Relaxed structures: amorphous As49Ge19S32

A learned potential made each cell by melting and quenching, and DFT then relaxed it at 0 K.

A cell of the glass, with its volume free (As48Ge19S31), relaxed in r2SCAN+rVV10:
98
Lattice="13.6749 0 0 0 13.6749 0 0 0 13.6749" pbc="T T T"
As 12.689 5.314 0.106
As 7.974 11.118 0.43
As 7.782 8.646 0.468
S 1.595 3.263 0.757
Ge 1.882 8.888 0.832
S 5.85 11.702 0.883
As 9.891 2.45 1.078
As 12.22 1.69 1.266
S 5.469 2.663 1.404
As 3.6 5.423 1.816
As 10.689 7.551 1.808
Ge 4.021 0.934 1.947
As 13.364 3.79 1.979
S 13.123 12.43 2.022
As 1.481 6.798 2.173
S 2.481 10.58 2.201
S 12.375 8.998 2.274
S 5.239 6.771 2.675
As 8.955 11.008 2.746
As 8.606 8.518 2.846
As 10.265 3.966 3
As 8.047 5.058 3.006
Ge 6.671 3.033 3.252
As 7.959 0.919 3.366
As 0.883 11.459 3.516
S 2.977 1.941 3.747
As 5.886 13.348 3.724
As 2.61 4.178 3.818
S 2.158 7.573 4.167
As 4.882 9.799 4.226
Ge 6.954 11.183 4.206
Ge 12.95 9.594 4.379
S 12.683 5.848 4.478
As 12.194 0.824 4.847
Ge 10.341 2.411 4.944
Ge 5.454 6.484 4.893
S 0.069 2.415 5.159
Ge 0.227 7.501 5.375
S 11.091 10.513 5.368
S 8.546 1.202 5.543
As 7.6 5.361 5.455
As 3.512 11.508 5.536
As 6.035 3.363 5.66
As 3.994 4.759 5.756
As 4.811 13.623 5.913
Ge 12.764 4.248 6.038
S 5.223 8.448 6.001
As 8.016 11.549 6.405
As 0.194 12.124 6.646
S 10.742 3.686 6.759
Ge 10.423 9.321 7.147
S 8.207 9.365 7.065
As 11.892 13.506 7.127
As 1.706 0.313 7.178
S 11.158 7.203 7.222
As 1.462 6.692 7.419
As 6.145 12.531 7.736
S 0.321 4.796 7.825
As 4.196 10.949 7.872
As 13.44 1.294 8.449
S 5.343 6.295 8.613
As 5.046 2.446 9.011
S 8.495 4.624 8.998
Ge 12.142 7.836 9.122
S 11.343 9.92 9.145
As 0.803 11.264 9.149
As 2.817 12.687 9.064
S 8.725 1.108 9.162
S 0.711 7.902 9.16
Ge 7.369 2.821 9.712
As 4.214 4.687 9.777
Ge 7.112 6.042 10.012
As 13.296 13.202 10.181
S 8.309 7.935 10.282
S 11.736 6.468 10.817
As 10.896 12.581 10.861
As 11.208 2.805 10.993
S 5.623 10.088 11.153
As 9.584 0.978 11.26
As 3.773 8.772 11.253
S 6.162 13.472 11.259
Ge 2.084 10.621 11.38
As 4.881 1.648 11.461
As 5.7 5.13 11.803
Ge 9.813 7.199 11.771
As 6.87 3.012 12.125
As 0.829 0.177 12.166
Ge 5.149 11.853 12.439
As 0.676 3.961 12.471
Ge 12.889 1.98 12.574
S 8.899 5.463 12.847
As 0.272 9.657 12.786
S 3.04 12.028 12.936
Ge 10.644 4.062 13.067
S 11.213 12.476 13.07
S 3.725 8.142 13.4
As 10.174 8.916 13.453
Ge 13.397 11.962 13.521

A cell of the glass, with its volume free (As50Ge19S33), relaxed in r2SCAN+rVV10:
102
Lattice="13.8963 0 0 0 13.8963 0 0 0 13.8963" pbc="T T T"
As 6.937 10.631 0.425
S 12.776 5.988 0.571
As 2.29 13.664 0.654
As 10.27 10.652 0.875
As 8.577 12.363 0.889
As 0.203 1.017 1.129
S 6.087 4.648 1.202
S 9.171 5.995 1.209
As 5.359 7.84 1.405
As 5.048 11.722 1.508
Ge 7.22 2.784 1.656
As 1.123 11.692 1.758
S 5.762 1.065 1.918
As 3.743 9.682 1.852
As 7.517 8.894 2.064
As 12.885 12.998 2.114
Ge 11.218 6.273 2.157
As 0.114 3.033 2.622
As 11.563 2.695 2.853
S 11.54 8.301 3.093
S 3.372 3.535 3.222
Ge 5.209 4.853 3.259
S 4.495 6.956 3.329
As 8.267 12.962 3.292
S 8.386 2.905 3.521
Ge 4.457 1.638 3.705
S 3.032 13.783 3.691
As 5.979 12.14 3.771
S 0.815 8.815 4.042
As 11.16 4.808 4.055
As 6.986 9.974 4.199
As 13.494 5.472 4.442
As 9.196 10.989 4.531
As 0.312 1.52 4.673
Ge 6.796 3.689 4.895
As 12.826 7.853 4.936
S 7.976 7.003 4.959
As 11.748 1.487 5.095
S 3.684 10.547 5.492
S 5.465 2.001 5.634
S 0.499 12.246 5.551
Ge 2.701 12.609 5.649
Ge 6.027 8.122 5.725
Ge 2.027 9.037 5.889
S 8.452 0.54 6.306
S 1.124 2.757 6.333
S 2.772 6.977 6.305
Ge 13.361 4.268 6.58
S 8.138 3.854 6.68
Ge 8.751 12.204 6.664
S 11.521 2.982 6.763
Ge 8.514 6.075 6.883
S 10.708 6.578 7.017
As 11.04 12.739 7.148
S 3.481 13.797 7.292
S 11.884 10.662 7.511
Ge 0.084 11.338 7.568
As 5.349 5.576 7.718
S 1.083 9.378 7.878
As 6.834 9.016 8.043
As 7.158 0.678 8.149
As 6.865 12.066 8.257
S 13.713 5.463 8.48
As 3.447 6.934 8.507
As 7.247 6.719 8.842
As 4.496 9.2 8.776
As 3.007 3.293 9.042
Ge 11.657 6.231 9.021
S 0.447 12.782 9.175
As 5.444 3.677 9.278
Ge 2.812 12.664 9.304
As 9.664 9.348 9.465
As 10.919 13.498 9.487
As 8.721 0.598 10.11
S 10.802 4.45 10.254
As 3.077 1.173 10.406
As 11.726 8.239 10.442
As 7.751 12.204 10.613
As 10.096 11.455 10.702
S 5.217 0.838 10.999
S 13.644 2.152 10.988
As 2.583 4.496 11.211
Ge 4.825 8.93 11.191
As 5.088 4.707 11.507
As 9.135 5.45 11.452
Ge 13.071 4.374 11.554
As 8.533 9.192 11.764
S 6.692 7.827 11.879
S 4.499 10.987 12.068
S 3.096 7.922 12.237
As 10.333 7.491 12.339
As 1.329 12.937 12.359
As 2.668 2.361 12.565
As 5.188 2.452 12.645
Ge 13.346 0.697 12.65
S 11.207 0.105 12.911
As 0.617 10.783 13.344
Ge 2.982 9.893 13.376
Ge 9.75 4.399 13.622
S 8.601 2.423 13.853
As 12.152 3.886 13.875
As 11.97 12.051 13.891

A cell of the glass, with its volume free (As48Ge19S31), relaxed in r2SCAN+rVV10:
98
Lattice="13.5068 0 0 0 13.5068 0 0 0 13.5068" pbc="T T T"
S 12.898 8.589 0.071
Ge 9.859 5.746 0.251
As 5.14 7.183 0.633
As 11.896 4.38 0.786
S 5.675 11.514 0.848
As 10.719 2.226 0.997
As 9.074 7.936 1.141
S 7.441 1.184 1.295
As 1.777 5.563 1.277
S 3.724 0.941 1.437
S 2.134 9.029 2.033
Ge 5.678 13.424 1.961
Ge 13.364 9.025 2.22
As 4.01 5.766 2.274
Ge 6.916 7.433 2.319
Ge 10.162 10.419 2.419
As 1.306 3.479 2.626
As 5.383 3.678 2.618
As 12.596 11.229 2.862
As 12.451 4.139 3.207
As 11.584 1.793 3.266
S 12.597 7.182 3.325
S 8.675 12.027 3.311
As 9.347 4.795 3.386
As 6.98 5.302 3.659
As 5.988 9.195 3.718
As 9.307 2.42 4.12
S 5.566 13.188 4.155
S 9.727 9.017 4.277
Ge 2.81 6.854 4.39
As 2.021 11.352 4.357
As 1.46 0.261 4.631
As 8.029 10.432 4.726
As 2.206 4.347 4.775
Ge 3.851 0.971 4.939
As 4.453 3.362 4.91
S 13.408 10.731 4.932
As 0.116 7.229 5.371
As 9.619 5.724 5.72
Ge 6.082 7.855 5.788
As 7.188 5.607 6.22
S 10.91 0.036 6.338
As 10.026 3.291 6.334
As 13.044 4.92 6.314
S 4.135 6.838 6.294
S 3.017 10.681 6.253
As 0.938 0.427 7.024
S 4.479 0.511 7.049
As 12.041 8.333 6.954
As 7.856 2.697 7.251
As 9.016 12.886 7.33
As 12.53 12.347 7.445
S 6.08 9.444 7.451
S 9.766 10.69 7.527
Ge 2.908 12.498 7.553
As 11.464 6.1 7.893
As 1.406 5.09 7.991
As 0.767 8.354 8.131
Ge 8.032 9.62 8.46
S 4.653 4.069 8.693
S 8.252 4.245 8.848
Ge 6.397 5.637 8.977
S 8.85 7.611 8.984
As 12.015 2.336 9.176
As 13.41 6.442 9.488
S 0.483 10.134 9.516
S 3.816 11.822 9.523
Ge 0.838 3.256 9.574
S 6.124 0.634 9.723
As 9.811 13.333 9.703
As 12.254 13.454 9.701
S 2.564 1.631 9.766
Ge 4.945 2.384 10.047
S 7.346 10.724 10.276
S 3.601 8.222 10.371
Ge 2.543 10.22 10.381
As 8.777 1.734 10.904
S 10.903 9.777 11.016
Ge 9.52 7.986 11.108
Ge 9.353 11.346 11.077
As 11.053 2.7 11.484
As 1.868 7.282 11.504
As 1.96 0.465 11.612
S 10.71 6.215 11.659
As 0.484 4.137 11.814
S 4.999 2.835 12.243
As 5.706 12.487 12.276
As 6.596 6.037 12.394
As 2.675 5.094 12.48
S 2.3 10.838 12.517
As 7.674 8.306 12.668
Ge 7.787 0.249 12.78
Ge 4.14 0.817 12.756
As 12.119 0.965 12.873
As 0.807 2.087 13.126
S 9.232 12.027 13.172
S 7.938 4.535 13.405
Ge 1.623 8.866 13.359

A cell of the glass, with its volume free (As50Ge19S33), relaxed in r2SCAN+rVV10:
102
Lattice="13.6999 0 0 0 13.6999 0 0 0 13.6999" pbc="T T T"
S 11.307 9.305 0.004
S 2.742 2.765 0.103
As 8.951 12.192 0.076
As 4.915 2.293 0.262
As 0.122 11.482 0.359
As 13.649 1.474 0.498
S 5.518 10.583 0.968
As 12 3.077 1.288
As 10.826 12.982 1.525
S 4.621 0.575 1.677
As 1.978 12.331 1.674
Ge 7.504 11.143 1.814
As 10.125 1.586 2.048
S 5.047 4.036 2.027
Ge 11.758 8.818 2.211
Ge 6.828 0.681 2.257
Ge 2.772 3.424 2.29
As 0.997 5.155 2.376
As 0.503 8.663 2.433
S 11.216 6.666 2.533
As 8.352 8.984 2.634
Ge 0.791 0.547 2.662
S 8.23 4.44 3.04
S 13.122 3.707 3.214
S 3.572 7.084 3.334
Ge 6.642 2.945 3.356
Ge 1.346 10.764 3.398
S 7.277 12.628 3.55
As 10.258 10.113 3.736
As 2.579 1.686 4.018
As 12.688 13.668 4.313
As 5.635 6.697 4.374
As 3.505 10.125 4.425
As 1.932 6.011 4.542
S 13.22 11.504 4.58
As 11.76 6.53 4.692
As 6.899 8.956 4.658
As 0.262 7.906 4.762
S 10.364 2.457 4.998
Ge 9.499 4.686 4.989
S 5.568 2.839 5.306
As 3.903 12.35 5.438
As 1.063 3.017 5.505
As 10.504 8.56 5.655
S 8.393 7.691 5.837
As 13.638 1.013 6.46
As 2.536 9.311 6.559
As 7.336 2.174 6.715
As 4.768 6.889 6.661
As 10.083 12.783 6.72
Ge 11.475 2.183 6.903
As 2.021 11.723 6.973
As 8.331 4.294 7.205
As 5.505 11.557 7.188
As 2.761 3.552 7.324
S 11.62 4.434 7.424
As 3.735 1.274 7.499
As 4.728 9.199 7.706
As 12.306 12 7.657
Ge 6.486 5.705 8.05
As 8.935 10.946 8.055
As 10.064 0.86 8.474
Ge 5.758 2.087 8.649
S 13.529 7.022 8.606
Ge 13.285 4.805 8.785
As 11.166 10.079 8.81
As 3.576 11.672 8.885
As 1.2 3.02 9.129
As 2.628 0.195 9.399
S 7.195 7.413 9.378
As 11.995 13.511 9.637
As 5.348 4.265 9.721
S 3.009 7.663 9.834
S 8.618 11.822 10.127
S 6.184 0.52 10.234
S 9.04 3.909 10.322
Ge 0.902 7.834 10.427
S 0.371 10.033 10.49
S 10.662 7.323 10.65
S 12.387 4.021 10.827
S 2.11 4.334 10.774
As 10.774 11.602 10.783
S 5.657 9.932 10.957
As 4.166 0.774 11.275
Ge 10.493 5.223 11.343
As 7.128 4.221 11.51
Ge 6.954 6.695 11.491
Ge 4.118 8.521 11.609
S 10.646 1.422 12.167
As 0.433 4.686 12.286
Ge 1.578 10.888 12.25
S 3.645 12.513 12.338
S 0.305 6.914 12.404
S 4.955 6.68 12.545
Ge 5.889 11.581 12.602
Ge 10.063 7.703 12.8
S 7.923 8.206 12.874
S 2.756 9.259 13.21
As 12.185 13.481 13.215
S 10.331 5.575 13.513
As 7.531 0.466 13.598
As 9.176 2.278 13.595

A cell of the glass, with its volume free (As48Ge19S31), relaxed in r2SCAN+rVV10:
98
Lattice="13.5598 0 0 0 13.5598 0 0 0 13.5598" pbc="T T T"
As 9.538 8.921 0.117
Ge 7.901 2.96 0.3
S 2.215 7.964 0.492
S 2.354 11.941 0.815
S 9.865 2.22 1.028
Ge 12.154 6.239 0.998
As 13.216 10.378 1.186
As 11.788 12.316 1.388
As 1.958 1.925 1.496
As 11.556 8.686 1.553
S 5.555 7.028 1.661
Ge 5.487 9.227 1.98
As 6.77 3.801 2.313
S 5.595 12.832 2.284
As 1.272 3.979 2.715
S 10.597 5.172 2.728
Ge 3.596 11.865 2.675
As 8.363 5.74 2.804
S 7.423 9.756 2.929
As 0.843 0.46 3.174
S 3.815 9.749 3.36
Ge 10.681 11.456 3.394
As 3.588 4.421 3.499
S 7.179 2.063 3.682
As 10.667 9.003 3.803
Ge 6.923 11.791 3.773
S 8.912 12.771 4.025
S 2.469 12.857 4.295
As 13.019 9.42 4.608
As 0.931 2.466 4.697
As 3.032 6.501 4.704
Ge 11.379 4.881 4.894
As 12.561 11.857 4.917
As 11.249 2.414 4.958
As 3.418 2.48 5.045
Ge 8.751 2.723 5.132
S 13.321 5.901 5.113
As 5.371 7.268 5.106
Ge 8.246 5.117 5.184
S 5.895 11.878 5.757
S 6.294 5.428 6.164
S 9.994 6.012 6.259
S 8.284 9.412 6.519
S 8.054 1.473 6.897
As 11.271 11.355 6.945
As 13.531 0.705 7.023
As 0.591 4.672 6.967
As 2.764 5.836 7.027
S 4.737 8.326 6.98
As 12.161 9.013 6.969
As 3.98 3.662 7.149
As 7.71 11.551 7.117
As 11.733 2.394 7.397
S 1.259 11.363 7.66
As 0.886 9.164 7.944
Ge 6.698 8.755 7.988
Ge 9.915 0.882 8.306
As 12.907 12.311 8.489
Ge 7.279 3.068 8.63
As 13.186 6.274 8.594
S 2.505 3.308 8.868
Ge 1.334 1.384 8.96
As 6.038 10.886 8.958
As 9.923 8.163 9.218
S 5.93 1.223 9.3
As 7.771 7.044 9.425
S 9.222 2.53 9.982
As 2.908 13.252 9.974
As 9.597 10.48 10.073
S 4.886 5.637 10.172
As 1.449 6.578 10.23
S 13.29 2.154 10.31
As 11.835 5.023 10.268
As 0.505 8.886 10.472
Ge 8.674 0.345 10.752
As 2.577 10.265 10.894
As 7.353 10.592 11.01
As 11.265 7.268 11.097
S 1.336 12.141 11.136
As 4.779 7.662 11.197
Ge 5.39 1.815 11.353
As 7.201 8.133 11.522
S 10.807 0.185 11.848
As 1.146 3.1 11.835
Ge 5.347 4.233 11.847
S 3.568 0.714 11.92
As 0.041 5.38 11.974
As 10.974 10.274 12.136
S 7.473 4.712 12.449
S 7.01 1.105 12.825
Ge 11.321 2.446 12.809
As 10.042 6.536 13.067
Ge 2.927 10.016 13.317
As 9.906 12.171 13.317
As 0.165 1.534 13.435
S 3.774 4.672 13.417
Ge 4.117 6.895 13.48
S 5.191 10.073 13.49

A cell of the glass, with its volume free (As50Ge19S33), relaxed in r2SCAN+rVV10:
102
Lattice="13.7362 0 0 0 13.7362 0 0 0 13.7362" pbc="T T T"
As 0.265 0.377 0.065
As 5.319 8.71 0.232
As 1.181 2.859 0.554
As 4.091 10.818 0.716
S 6.982 12.778 0.843
As 1.894 9.703 0.961
As 10.112 10.166 1.038
As 13.154 4.535 1.149
As 12.534 10.747 1.075
S 10.464 0.26 1.248
As 3.213 7.628 1.168
S 8.998 4.859 1.338
S 1.724 13.067 1.398
Ge 3.391 0.847 1.665
S 6.49 2.546 1.94
Ge 3.789 4.851 1.996
As 13.057 8.503 2.065
As 6.781 8.796 2.23
As 10.578 8.236 2.523
Ge 6.638 0.423 2.606
As 2.313 2.78 2.637
Ge 8.463 3.197 2.735
As 5.826 6.604 2.984
As 10.048 1.351 3.196
As 12.606 12.072 3.318
S 4.604 13.563 3.264
As 3.735 7.838 3.551
As 5.117 9.903 3.671
As 13.153 4.179 3.76
S 1.135 5.686 3.966
S 11.372 5.575 4.113
As 13.172 9.855 4.178
As 8.283 0.074 4.376
As 10.558 11.682 4.521
S 8.3 3.935 4.835
As 10.854 9.307 4.844
S 2.333 11.545 4.827
S 4.282 3.635 5.1
As 6.756 6.744 5.242
As 7.434 2 5.74
S 1.652 1.236 5.767
S 7.923 9.953 5.782
As 5.861 9.009 5.854
As 1.313 9.819 5.886
As 11.263 2.399 6.08
Ge 4.993 5.369 6.313
Ge 1.225 5.943 6.251
Ge 11.62 5.904 6.349
Ge 2.65 13.112 6.432
S 13.273 7.407 6.684
As 4.869 0.284 6.918
As 12.356 0.275 6.851
Ge 3.377 2.409 6.914
As 3.307 7.063 7.03
S 9.596 6.606 7.057
As 0.798 3.842 7.442
As 9.242 1.994 7.481
S 0.105 10.762 7.556
As 12.08 4.015 7.78
Ge 8.115 10.115 8.013
As 10.199 13.47 8.017
S 6.138 4.449 8.055
Ge 1.833 11.936 8.429
S 7.396 12.16 8.51
S 10.211 9.839 8.707
As 3.57 10.228 8.746
As 13.19 1.283 8.967
Ge 10.011 7.615 9.021
S 6.742 8.602 8.962
S 4.583 0.168 9.184
Ge 3.163 6.206 9.347
Ge 5.379 11.817 9.432
As 1.29 4.643 9.731
As 10.932 1.158 9.944
S 12.001 6.986 9.866
As 3.133 2.962 10.036
As 5.021 4.684 9.973
Ge 0.391 13.083 10.101
As 7.934 7.261 10.377
S 12.571 11.66 10.853
As 2.598 9.739 10.981
S 9.347 4.826 11.386
As 3.413 7.476 11.483
Ge 11.391 5.734 11.605
S 5.822 11.434 11.579
S 12.708 3.906 11.73
S 1.302 0.587 11.786
As 11.419 13.355 11.823
S 9.374 12.369 11.984
As 3.675 11.646 12.181
As 1.177 6.815 12.27
S 8.33 8.492 12.26
S 8.127 1.956 12.597
Ge 3.221 3.044 12.643
As 10.53 8.964 12.583
As 0.513 9.056 12.655
Ge 9.496 3.598 13.262
S 4.313 1.144 13.382
As 11.83 2.829 13.509
S 11.443 6.984 13.453
Ge 8.707 0.033 13.611
S 4.495 4.66 13.563
